Relaxed point defects in Zr2Ni6Rh (C2/m)

Each is one defect in a periodic cell, named by the atoms that it adds and removes. Nearby atoms may have rearranged, and its site needn't be the most stable one. Unless it was free, the lattice is the bulk crystal's, which may come from another functional.

One Zr vacancy (Ni48Rh8Zr15, net moment 9.7 μB), relaxed in r2SCAN:
71
Lattice="7.5322 0 5.9956 -1.738 -8.4712 6.0524 1.738 -8.4712 -6.0524" pbc="T T T"
Ni 1.681 -9.895 -3.948
Ni 1.681 -7.047 -3.948
Ni 2.292 -11.146 -2.096
Ni 4.595 -9.936 -2.112
Ni 4.595 -7.007 -2.112
Ni 2.292 -5.797 -2.096
Rh 2.289 -8.471 -1.692
Zr 6.888 -8.471 -1.711
Rh 4.716 -8.471 -0.069
Ni 1.141 -14.816 0.012
Rh 2.196 -12.611 -0.04
Ni 5.767 -10.684 -0.028
Ni 3.444 -10.542 -0.04
Ni 1.119 -10.347 -0.037
Rh 9.254 -8.471 -0.048
Ni 1.119 -6.596 -0.037
Ni 3.444 -6.4 -0.04
Ni 5.767 -6.259 -0.028
Rh 2.196 -4.332 -0.04
Ni 1.141 -2.127 0.012
Zr 2.339 -8.471 1.535
Zr 4.665 -12.691 1.638
Zr 6.949 -8.471 1.587
Zr 4.665 -4.251 1.638
Zr 0.024 -12.712 1.67
Zr 0.024 -4.231 1.67
Ni 2.308 -14.091 2.068
Ni 6.936 -11.254 2.078
Ni 2.259 -11.231 2.06
Ni -0.008 -9.854 2.079
Ni 4.591 -9.909 2.053
Ni -0.008 -7.089 2.079
Ni 4.591 -7.033 2.053
Ni 2.259 -5.712 2.06
Ni 6.936 -5.689 2.078
Ni 2.308 -2.852 2.068
Ni 5.186 -14.133 3.922
Ni 0.525 -11.264 3.93
Ni 5.239 -11.207 3.939
Ni 2.873 -9.922 3.928
Ni 7.555 -9.783 3.919
Ni 7.555 -7.159 3.919
Ni 2.873 -7.021 3.928
Ni 0.525 -5.679 3.93
Ni 5.239 -5.736 3.939
Ni 5.186 -2.81 3.922
Zr 7.459 -12.691 4.323
Zr 5.129 -8.471 4.328
Zr 7.459 -4.252 4.323
Zr 2.813 -12.701 4.356
Zr 0.517 -8.471 4.382
Zr 2.813 -4.242 4.356
Ni 6.352 -14.811 6.02
Rh 5.272 -12.62 6.022
Ni 1.719 -10.693 6.025
Ni 4.04 -10.539 6.019
Ni 6.386 -10.361 6.014
Rh 2.751 -8.471 6.031
Ni 6.386 -6.582 6.014
Ni 4.04 -6.404 6.019
Ni 1.719 -6.25 6.025
Rh 5.272 -4.323 6.022
Ni 6.352 -2.132 6.02
Zr 5.205 -8.471 7.673
Zr 0.525 -8.471 7.818
Ni 5.205 -11.221 8.101
Ni 2.838 -9.924 8.111
Ni 2.838 -7.019 8.111
Ni 5.205 -5.722 8.101
Ni 5.773 -9.903 9.966
Ni 5.773 -7.04 9.966
